Relaxed surfaces of Na7Bi2Nb5O21 (R3)

Miller indices refer to the conventional cell with roughly a = 14.6 Å, c = 13.8 Å. A slab's termination, or an adsorbate's site, needn't be the most stable one. Unless it was free, the lattice is the bulk crystal's, which may come from another functional.

A (10-11) slab (8 Bi, 28 Na, 20 Nb and 84 O atoms), relaxed in r2SCAN with the first 74 atoms held:
140
Lattice="9.6252 0 0 -1.5017 9.5074 0 0 0 33.532" pbc="T T F"
O 0.468 7.258 11.922
Na 5.203 7.752 12.089
Nb 8.324 6.611 12.221
O 6.458 5.777 12.251
O 2.454 0.389 12.745
O 7.096 0.705 12.661
Na 1.964 5.617 12.678
Bi 5.112 4.354 12.86
O 7.601 8.231 12.871
O 3.009 7.905 12.96
O 3.663 2.822 13.234
Na 8.402 3.358 13.296
Nb 1.883 2.203 13.562
O 0.001 1.348 13.688
Na 5.242 1.221 14.001
O 8.664 5.837 13.969
O 1.174 3.894 14.109
O 4.094 5.593 14.169
Nb 8.316 0.084 14.28
O 6.307 3.498 14.287
O 5.309 8.117 14.543
Na 0.397 8.569 14.648
Nb 3.58 7.388 14.899
O 1.66 6.648 14.968
O 2.216 1.539 15.325
Na 6.849 6.48 15.342
O 7.339 1.242 15.418
O 2.845 9.11 15.435
Bi 0.304 5.224 15.546
O 7.85 8.787 15.618
O 8.554 3.669 15.902
Na 3.612 4.227 16.002
O 4.886 2.299 16.341
Nb 6.739 3.058 16.251
O 3.886 6.731 16.686
Na 0.389 2.05 16.754
O 6.042 4.777 16.779
O -0.757 6.419 16.832
Bi 3.504 0.861 16.897
O 1.508 4.383 17.006
O 0.556 8.859 17.208
Na 5.344 9.497 17.364
Nb -1.229 8.233 17.646
O 6.504 7.538 17.665
O 7.189 2.372 17.976
Na 2.055 7.259 18.094
O 9.214 0.409 18.226
O 2.471 2.071 18.19
Bi 5.185 6.069 18.222
O 3.197 9.483 18.309
O 3.776 4.531 18.589
Na 8.547 5.097 18.743
Nb 1.969 3.935 18.905
O 0.082 3.059 19.054
Na 5.332 2.922 19.368
O -0.781 7.572 19.358
Nb 8.411 1.796 19.614
O 6.431 5.238 19.624
O 1.221 5.567 19.555
O 4.171 7.243 19.563
O 6.944 0.307 19.91
Na 2.006 0.718 20.018
Nb 3.73 9.09 20.243
O 1.746 8.223 20.413
O 7.455 2.945 20.744
O 2.29 3.242 20.696
Na 6.947 8.13 20.708
O 4.414 1.26 20.777
O 9.455 0.938 20.972
Nb 0.462 6.971 20.955
O 8.592 5.5 21.266
Na 3.701 5.995 21.432
O 4.956 4.02 21.594
Nb 6.823 4.854 21.565
O 0.95 1.98 7.41
O 3.74 0.751 7.46
Bi 4.886 2.593 7.489
Na 1.403 4.254 7.595
O -0.362 8.484 7.551
O 2.669 6.121 7.865
Nb 2.011 0.388 8.174
Na 8.34 1.99 8.167
O 3.7 3.62 8.748
O 6.178 1.725 8.813
O 8.889 4.06 8.769
Bi 6.662 7.685 8.806
O 0.971 1.936 8.909
Na 3.582 9.005 8.907
O 5.302 6.119 9.107
Na 0.484 6.869 9.332
Nb 3.407 5.698 9.457
O 0.842 9.3 9.917
O 1.598 4.811 9.958
Na 6.866 4.676 10.08
O 5.663 8.977 10.078
O 7.953 6.99 10.225
Nb 0.175 3.647 10.343
O 2.809 7.328 10.292
O 8.433 1.991 10.56
Na 3.494 2.582 10.8
Nb 6.723 1.31 10.92
O 4.761 0.48 11.06
O 3.86 4.914 11.348
Na 0.382 0.406 11.428
O 5.963 2.979 11.407
O 8.864 4.699 11.528
O 1.302 2.581 11.642
Nb 1.978 8.714 11.638
Na 0.31 3.659 21.829
O 4.071 8.549 21.999
O 6.072 6.48 22.117
O -0.426 8.131 22.14
Bi 3.609 2.539 22.175
O 1.6 6.146 22.286
Na 6.855 1.35 22.413
O 2.172 1.114 22.615
Nb 0.297 0.344 23.021
O 6.681 9.001 22.962
Na 2.093 8.884 23.207
O 7.152 4.117 23.354
O 9.233 2.165 23.471
O 2.419 3.701 23.638
O 4.77 1.699 23.714
Nb 5.434 7.603 23.712
O 3.914 6.368 23.823
Nb 1.967 5.868 24.175
O 0.204 5.14 24.475
O -0.763 9.459 24.7
Na 5.251 4.585 24.753
Bi 8.458 3.516 24.864
O 6.489 6.769 24.867
O 1.602 7.412 24.942
O 4.669 9.044 24.864
O 2.858 4.125 24.967
Na -0.817 7.241 25.02
Na 1.881 1.904 25.112
Nb 5.378 1.121 25.485
O 6.462 2.545 25.774
O 3.566 1.197 26.223
O 4.542 0.711 27.187

A (10-11) slab (8 Bi, 28 Na, 20 Nb and 84 O atoms), relaxed in r2SCAN with the first 73 atoms held:
140
Lattice="9.6252 0 0 -1.5017 9.5074 0 0 0 33.224" pbc="T T F"
Nb 6.733 1.34 11.752
O 4.749 0.473 11.921
Na 0.325 0.381 12.216
O 3.792 5 12.204
O 5.915 3.017 12.286
O -0.668 4.703 12.252
O 1.332 2.695 12.48
Nb 1.963 8.729 12.464
O 0.468 7.258 12.774
Na 5.203 7.752 12.941
O 6.458 5.777 13.103
Nb 8.324 6.611 13.073
O 7.096 0.705 13.513
Na 1.964 5.617 13.53
O 2.454 0.389 13.597
Bi 5.112 4.354 13.712
O 7.601 8.231 13.723
O 3.009 7.905 13.812
O 3.663 2.822 14.086
Na 8.402 3.358 14.148
Nb 1.883 2.203 14.414
O 0.001 1.348 14.54
O 8.664 5.837 14.821
Na 5.242 1.221 14.853
O 1.174 3.894 14.961
O 4.094 5.593 15.021
Nb 8.316 0.084 15.132
O 6.307 3.498 15.139
O 5.309 8.117 15.395
Na 0.397 8.569 15.5
O 1.66 6.648 15.82
Nb 3.58 7.388 15.751
O 2.216 1.539 16.177
Na 6.849 6.48 16.194
O 7.339 1.242 16.27
O 2.845 9.11 16.287
Bi 0.304 5.224 16.398
O 7.85 8.787 16.47
O 8.554 3.669 16.754
Na 3.612 4.227 16.854
Nb 6.739 3.058 17.103
O 4.886 2.299 17.193
O 3.886 6.731 17.538
Na 0.389 2.05 17.606
O 6.042 4.777 17.631
Bi 3.504 0.861 17.749
O -0.757 6.419 17.684
O 1.508 4.383 17.858
O 0.556 8.859 18.06
Na 5.344 9.497 18.216
O 6.504 7.538 18.517
Nb -1.229 8.233 18.498
O 7.189 2.372 18.828
Na 2.055 7.259 18.946
O 2.471 2.071 19.042
O 9.214 0.409 19.078
Bi 5.185 6.069 19.074
O 3.197 9.483 19.161
O 3.776 4.531 19.441
Na 8.547 5.097 19.595
Nb 1.969 3.935 19.757
O 0.082 3.059 19.906
Na 5.332 2.922 20.22
O -0.781 7.572 20.21
O 1.221 5.567 20.407
O 4.171 7.243 20.415
Nb 8.411 1.796 20.466
O 6.431 5.238 20.476
O 6.944 0.307 20.762
Na 2.006 0.718 20.87
Nb 3.73 9.09 21.095
O 1.746 8.223 21.265
O 2.29 3.242 21.548
O -0.17 4.468 6.88
Na 4.859 6.295 7.406
O 6.386 4.393 7.496
O -0.766 9.335 7.928
Nb 8.129 4.902 7.976
Na 1.708 4.25 8.191
O 5.493 8.327 8.152
Bi 4.979 2.679 8.284
O 3.524 0.847 8.489
O 8.13 6.708 8.451
O 2.933 6.163 8.587
Na 8.251 1.744 8.938
O 8.011 9.455 9.133
Nb 1.87 0.702 9.257
Na 3.684 8.998 9.505
O 1.168 2.366 9.575
O 3.839 3.774 9.584
O 8.551 3.999 9.567
Bi 6.644 7.752 9.647
O 6.145 1.833 9.763
O 5.33 6.15 10.074
Na 0.402 6.91 10.249
Nb 3.443 5.737 10.289
O 1.499 4.872 10.574
O 0.664 9.286 10.834
Na 6.796 4.673 11.008
O 5.728 9.068 11.01
O 7.897 7.093 11.142
O 2.723 7.375 11.061
Nb 0.285 3.577 11.158
O 8.472 2.036 11.402
Na 3.614 2.639 11.599
O 7.452 2.955 21.615
Na 6.92 8.179 21.637
O 4.461 1.269 21.656
O 9.44 0.96 21.769
Nb 0.398 7.025 21.758
O 8.612 5.487 22.094
Na 3.787 6.016 22.249
Nb 6.831 4.838 22.425
O 4.968 4.012 22.515
Na 0.311 3.657 22.654
O 4.177 8.472 22.818
O 6.1 6.445 23.013
O -0.511 8.112 22.962
Bi 3.574 2.56 23.119
O 1.563 6.087 23.05
O 2.149 1.067 23.375
Na 6.756 1.383 23.421
Nb 0.408 0.361 23.935
O 6.709 9.04 23.879
O 7.197 4.095 24.232
O 9.234 2.126 24.277
O 4.774 1.907 24.612
O 2.766 3.878 24.595
Nb 5.372 7.756 24.597
O 3.867 6.336 24.691
Nb 2.016 5.753 24.824
Na 5.093 4.415 25.142
O 0.255 4.877 25.307
Na 2.134 9.375 25.322
O 4.432 8.988 25.573
O -0.609 9.359 25.551
Bi 8.512 3.418 25.683
Na -0.854 7.102 25.695
O 6.428 6.868 25.777
O 1.543 7.142 25.858

A (11-20) slab (8 Bi, 28 Na, 20 Nb and 84 O atoms), relaxed in r2SCAN with the first 67 atoms held:
140
Lattice="9.6252 0 0 -3.0033 12.1393 0 0 0 30.2363" pbc="T T F"
Na 5.242 11.985 11.75
Nb 0.117 2.75 11.773
Na 1.925 5.97 11.794
Nb 3.465 8.869 11.764
O 4.224 6.895 11.95
O 6.779 5.49 12.132
O -0.191 6.738 12.248
O 5.219 1.067 12.351
O 7.889 2.334 12.414
O 0.717 0.949 12.639
Nb 4.973 5.352 12.792
Na 6.705 8.613 12.82
Nb -1.31 11.474 12.803
Na 3.392 2.493 12.869
O -0.522 9.521 12.951
O 1.97 8.169 13.094
O 4.51 9.381 13.258
O 0.567 3.639 13.402
O 3.085 4.908 13.561
O 5.475 3.612 13.77
Nb 0.201 7.986 13.783
Na 1.898 11.103 13.825
Bi 6.507 1.845 13.876
Na 8.336 5.062 13.867
O 4.347 12.055 13.911
O 6.81 10.735 14.106
O -0.274 11.99 14.277
O -1.665 7.476 14.443
O 5.293 6.288 14.468
O 0.833 6.136 14.728
Na 0.224 1.647 14.845
Na 3.466 7.703 14.84
Nb 1.789 4.533 14.891
Nb 5.081 10.544 14.894
O 2.592 2.579 15.072
O 5.061 1.121 15.236
O 7.702 2.366 15.459
O 0.54 8.837 15.494
O 3.162 10.124 15.509
O 5.596 8.836 15.81
Bi 6.614 7.037 15.927
Na -1.274 10.305 15.876
Nb 3.276 1.058 15.997
Na 5.01 4.156 15.978
O 7.417 5.086 16.046
O 0.322 3.809 16.226
O 2.833 5.03 16.418
O 1.384 0.629 16.545
O 5.388 11.499 16.541
O 0.745 11.412 16.874
Na 6.56 0.781 17.034
Nb 8.235 3.603 16.996
Na 0.278 6.737 16.973
Bi 1.806 9.66 16.973
O 2.676 7.705 17.079
O 5.165 6.347 17.346
O -1.816 7.589 17.498
O 3.724 1.954 17.599
O 6.251 3.181 17.772
Bi 0.065 0.12 18.031
O 8.676 1.901 17.984
Na 1.827 3.349 18.031
Nb 3.384 6.204 18.031
Na 5.113 9.374 18.031
O -2.081 10.323 18.104
O 0.431 8.941 18.397
O 3.01 10.246 18.552
O 0.323 11.104 6.312
Na 4.367 9.335 7.413
Na -1.623 7.137 7.691
O 3.156 7.495 7.662
O 0.57 8.484 7.79
O 7.714 2.559 7.911
Nb 0.28 10.347 7.868
O 2.081 2.955 8.232
O 6.313 8.528 8.229
O 5.557 11.076 8.399
Na -0.05 3.919 8.469
Bi 8.128 0.851 8.741
Nb 1.809 7.181 8.802
O -1.367 10.577 8.808
O 0.057 6.227 9.021
O 1.505 11.098 9.101
O 6.93 5.582 9.245
Na 4.956 6.775 9.37
Na 1.891 0.7 9.613
O 2.698 5.593 9.561
Bi 3.204 3.575 9.705
Nb 6.691 9.617 9.657
O 4.169 1.646 9.777
O 6.706 0.529 10.145
O -0.159 1.455 10.134
O 2.095 8.14 10.357
Na 6.676 3.4 10.461
O -1.894 8.241 10.535
O 4.872 9.169 10.489
Bi -1.397 6.162 10.636
Nb 4.875 0.17 10.701
O -0.579 4.185 10.768
Na 0.238 9.46 10.851
O 4.571 4.134 11.116
O 1.953 2.961 11.191
O -2.536 10.686 11.329
O 0.052 11.812 11.449
O 2.564 10.516 11.599
O -1.034 4.51 18.608
O 1.572 5.69 18.764
O 4.02 4.366 18.933
Nb 5.009 2.69 19.025
Na 6.791 5.961 19
O 5.693 0.84 19.24
Nb -1.385 8.795 19.222
Na 0.322 11.451 19.157
O 1.594 0.741 19.398
O 3.71 7.214 19.68
O 8.513 0.078 19.8
O 6.423 8.207 19.776
O 2.251 10.367 19.795
O -0.671 7.048 19.97
Na 8.417 2.56 20.079
Nb 0.3 5.453 20.284
Na 1.576 8.197 20.307
O 1.004 3.438 20.382
Nb 3.727 11.682 20.408
O 6.258 3.198 20.518
O -1.016 9.875 20.609
Nb 1.912 1.877 20.855
O 3.739 2.274 20.86
O 4.606 10.071 20.96
Na 3.412 4.976 21.055
Bi 4.977 7.985 21.219
O 5.597 5.78 21.484
O 1.474 6.085 21.459
Na -2.7 11.205 21.467
O -1.09 4.673 21.562
Nb 6.707 4.376 21.914
O 6.43 0.279 21.969
O 1.328 1.038 22.301
Na 5.046 1.768 22.763
O 6.21 3.579 23.416

A (01-12) slab (8 Bi, 28 Na, 20 Nb and 84 O atoms), relaxed in r2SCAN with the first 53 atoms held:
140
Lattice="9.6252 0 0 0 14.6355 0 0 0 26.673" pbc="T T F"
Na 3.4 11.524 11.037
O 7.417 1.985 11.089
Na 8.336 4.165 11.066
O 2.247 8.475 11.346
Nb 4.973 5.24 11.356
O 6.89 8.808 11.433
Nb 0.192 12.546 11.407
O 6.779 5.9 11.493
O 1.503 13.897 11.758
O 1.228 11.073 11.924
Na 6.744 13.599 11.919
Na 1.925 6.237 11.973
O 5.849 11.438 11.989
O 0.833 3.304 12.139
Nb 3.384 0 12.207
Bi 8.189 7.318 12.192
O 5.293 3.563 12.292
O 5.165 0.685 12.35
Na 0.278 1.059 12.74
O 9.434 5.783 12.741
O 9.507 8.804 12.702
O 4.224 6.081 12.898
Na 5.058 8.315 12.853
Bi 6.614 2.104 13.04
O 8.841 12.71 13.022
Nb 1.774 9.352 13.131
O 3.717 12.998 13.14
O 3.559 10.113 13.193
O 7.96 3.588 13.48
O 7.809 0.534 13.592
O 2.676 0.952 13.708
Na 3.466 3.192 13.706
Na 8.347 10.504 13.72
Bi 5.005 11.473 13.918
Nb 0.201 4.249 13.989
O 7.174 7.366 13.974
O 2.223 7.75 14.027
O 1.97 4.937 14.172
O 6.201 9.891 14.439
O 6.388 12.935 14.407
Na 6.705 5.211 14.616
Na 1.89 12.48 14.566
O 1.091 10.277 14.652
O 5.596 2.221 14.839
O 0.54 2.537 14.84
Nb 8.241 13.577 14.823
Nb 3.465 6.267 14.872
O 0.431 14.27 14.944
O 4.749 7.577 15.253
Na 5.113 0 15.377
O 4.51 4.773 15.384
Na 0.325 7.318 15.422
O 9.103 5.08 15.524
O 0.769 11.718 6.746
O 9.354 7.083 7.228
Na 0.234 2.349 7.528
Na 5.225 10.199 7.598
O 4.321 8.066 7.85
O 3.713 12.118 7.847
Bi 6.67 4.185 7.899
O 3.887 0.25 7.956
O 9.095 0.17 8.048
Nb 1.905 11.497 8.057
O 7.625 2.441 8.288
Na 8.492 12.525 8.265
O 1.962 3.641 8.505
Na 3.53 5.343 8.576
O 1.873 9.722 8.694
Nb 0.064 6.374 8.763
O 7.116 9.55 8.817
Nb 4.791 13.61 8.813
O 0.779 4.31 8.997
O 8.067 5.235 8.959
O 6.151 12.021 9.05
O 1.92 6.755 9.104
O 6.361 0.045 9.197
Na 1.746 0.033 9.288
Na 6.577 7.418 9.335
Nb 8.202 0.867 9.471
O 5.359 4.241 9.49
O 1.113 12.434 9.463
Bi 3.279 8.343 9.55
O 0.348 1.852 9.886
O 4.625 9.897 10.047
Na 5.172 2.022 10.172
O 8.996 7.414 10.205
O 4.503 6.789 10.29
Na 0.195 9.511 10.315
Nb 6.62 10.488 10.293
O 3.926 13.656 10.45
Nb 1.788 3.031 10.568
O 8.374 11.31 10.619
O 8.646 14.035 10.62
O 2.923 1.575 10.895
O 3.046 4.433 10.908
Bi 1.798 1.011 15.643
Nb 6.739 8.393 15.633
O 4.001 11.587 15.66
O 8.616 11.935 15.734
Na 8.054 2.279 15.782
O 8.447 9.102 15.854
Na 3.461 9.435 16.005
O 3.011 14.079 16.125
O 7.593 0.034 16.307
O 3.09 2.439 16.285
O 2.552 6.395 16.522
O 7.093 6.704 16.529
Nb 0.201 10.58 16.619
Nb 5.02 3.204 16.699
O 6.794 3.955 16.886
Na 1.803 4.3 16.911
O 1.429 9.015 17.02
O 1.514 11.86 17.001
O 6 9.218 17.314
Na 6.858 11.502 17.311
O 0.703 1.111 17.459
Nb 3.39 12.643 17.506
Nb 8.17 5.389 17.561
O 5.243 13.246 17.571
O 5.373 1.454 17.732
O 0.129 6.559 17.738
Na 5.1 6.152 17.831
O 4.201 4.068 18.013
O 9.375 3.843 18.116
Nb 1.755 7.609 18.177
O 8.936 10.505 18.176
Bi 6.731 14.612 18.196
O 3.737 10.868 18.33
O 3.695 7.809 18.544
Na 3.136 1.253 18.899
Nb 9.593 2.123 18.85
Na 0.368 12.793 18.91
O 7.714 13.085 18.928
O 2.692 13.562 18.864
O 7.357 5.94 19.028
Na 8.515 8.279 19.046
Bi 4.896 9.396 19.086
O 7.919 1.366 19.288
O 1.104 8.117 19.725
O 1.221 2.093 20.079

A (02-21) slab (8 Bi, 28 Na, 20 Nb and 84 O atoms), relaxed in r2SCAN with the first 52 atoms held:
140
Lattice="12.5053 0 0 -3.941 11.8681 0 0 0 26.3454" pbc="T T F"
Na 5.224 6.485 11.064
Nb -1.053 4.632 11.164
O -1.409 6.726 11.179
Nb 11.462 0.753 11.548
Na 5.333 2.578 11.49
O 9.367 4.491 11.462
O 2.759 8.46 11.539
O -2.961 9.063 11.513
O 3.396 5.048 11.598
O 7.658 6.671 11.65
Bi 7.554 8.697 11.948
Na 1.494 10.604 11.86
O 7.232 10.81 12.096
Na 1.545 6.577 12.234
O 5.467 8.526 12.233
O 2.971 0.595 12.332
O 9.59 1.193 12.314
Nb 7.704 4.741 12.322
O -0.325 9.169 12.358
O 3.898 10.842 12.612
Na 1.606 2.778 12.7
Nb 7.777 0.835 12.818
O 7.457 2.93 12.867
O -0.8 4.651 13.02
O 5.678 0.743 13.127
Na -2.322 10.7 13.052
O -0.218 1.331 13.174
O 5.756 5.19 13.171
Nb 3.832 8.767 13.251
O 4.024 2.982 13.419
Na -2.196 6.721 13.431
Nb 3.971 4.864 13.635
O 3.621 6.944 13.701
Na 10.323 2.881 13.834
Nb 4.001 0.981 14.009
O 1.881 4.731 13.969
O 8.448 5.376 13.999
O 7.803 8.648 13.981
O 2.074 9.361 14.04
O 0.278 6.931 14.116
Na 6.434 10.747 14.332
Bi 0.1 8.952 14.421
O -0.24 11.036 14.59
O 8.023 0.86 14.696
Na 6.473 6.885 14.695
O -1.985 8.708 14.705
O 2.191 1.53 14.821
Nb 0.24 5.066 14.881
O 4.667 9.305 14.879
O -3.57 10.958 15.01
Na 6.645 2.951 15.067
Bi 0.228 1.14 15.261
O 10.105 4.699 6.219
O 6.652 10.441 7.302
O 10.915 1.872 7.388
Na 3.359 2.569 7.536
O 6.489 7.199 7.629
Nb 10.226 3.759 7.668
O 8.205 0.303 7.86
Nb 9.996 0.294 7.937
O 6.029 2.026 8.061
Na -0.311 10.148 8.104
O 2.398 0.684 8.308
O 1.658 4.107 8.307
Nb 6.198 8.791 8.29
O 8.567 3.386 8.358
Bi 6.403 4.167 8.457
Na 0.343 6.031 8.487
O 2.132 10.478 8.799
Na 0.49 2.272 8.948
O 4.328 4.051 9.019
O -1.531 4.821 9.02
O -2.15 8.336 9.025
O 4.489 8.976 9.009
Nb 6.402 0.517 9.112
O 2.772 6.513 9.063
Na -3.334 10.294 9.311
O 0.434 8.23 9.354
Bi 2.455 8.445 9.539
O 10.326 0.248 9.715
Na 9.168 6.431 9.743
Nb 2.68 4.49 9.83
O 7.231 8.981 9.806
O 4.854 0.726 10.14
O -1.033 10.49 10.155
Bi 2.725 0.638 10.295
O 0.509 0.396 10.528
Na 8.969 2.548 10.455
O 2.382 2.687 10.543
O 6.744 4.269 10.504
O 7.453 0.862 10.57
Nb -1.276 8.548 10.647
O 0.711 4.972 10.692
O 11.403 2.683 10.825
Na 5.138 10.504 10.829
O 10.636 0.878 15.434
O -0.134 3.285 15.399
O 4.248 4.998 15.462
O -1.578 5.606 15.499
Na 2.918 10.943 15.491
O 5.054 1.307 15.646
O 8.993 3.079 15.812
Nb 8.906 9.117 15.77
Na 3.16 6.972 15.873
Bi 8.96 5.153 16.111
O 6.849 4.889 16.277
O 8.572 7.232 16.271
O 7.05 9.584 16.421
O 0.362 9.018 16.543
Nb 9.121 1.224 16.612
O 1.046 5.812 16.577
O 5.344 7.266 16.846
O 4.794 11.201 16.911
Na -1.516 11.363 16.883
Nb 5.312 9.242 17.098
O 0.568 1.099 17.239
Na -1.56 7.327 17.225
O 3.127 8.854 17.204
O -2.766 9.478 17.335
Nb 5.357 5.299 17.427
O 7.238 1.75 17.632
Bi 5.26 1.429 17.689
Na 2.208 2.66 17.799
Na -1.061 3.403 17.844
O 4.824 3.437 17.811
O 9.596 5.098 18.015
Nb 1.545 9.215 17.982
Na 7.552 11.46 18.047
O 10.044 1.613 18.083
O 3.383 5.737 18.132
O 3.499 0.906 18.329
O 1.657 10.973 18.277
Nb 1.592 5.869 18.378
Na 7.491 7.487 18.441
Na 7.917 3.745 18.808
O 0.375 7.596 18.83
O 5.83 9.259 18.783
O 6.359 5.551 18.876
O 0.977 4.341 19.008
O 1.697 7.72 19.505
